Relaxed crystal structures

Ti16N15 (Im-3m), no spin, relaxed in r2SCAN:
{"group": "Im-3m", "cell": {"a": 8.461}, "sites": [["N", "6b", 0, 0.5, 0.5], ["N", "24h", 0, 0.2488, 0.2488], ["Ti", "12e", 0.2598, 0, 0], ["Ti", "12d", 0.25, 0, 0.5], ["Ti", "8c", 0.25, 0.25, 0.25]]}
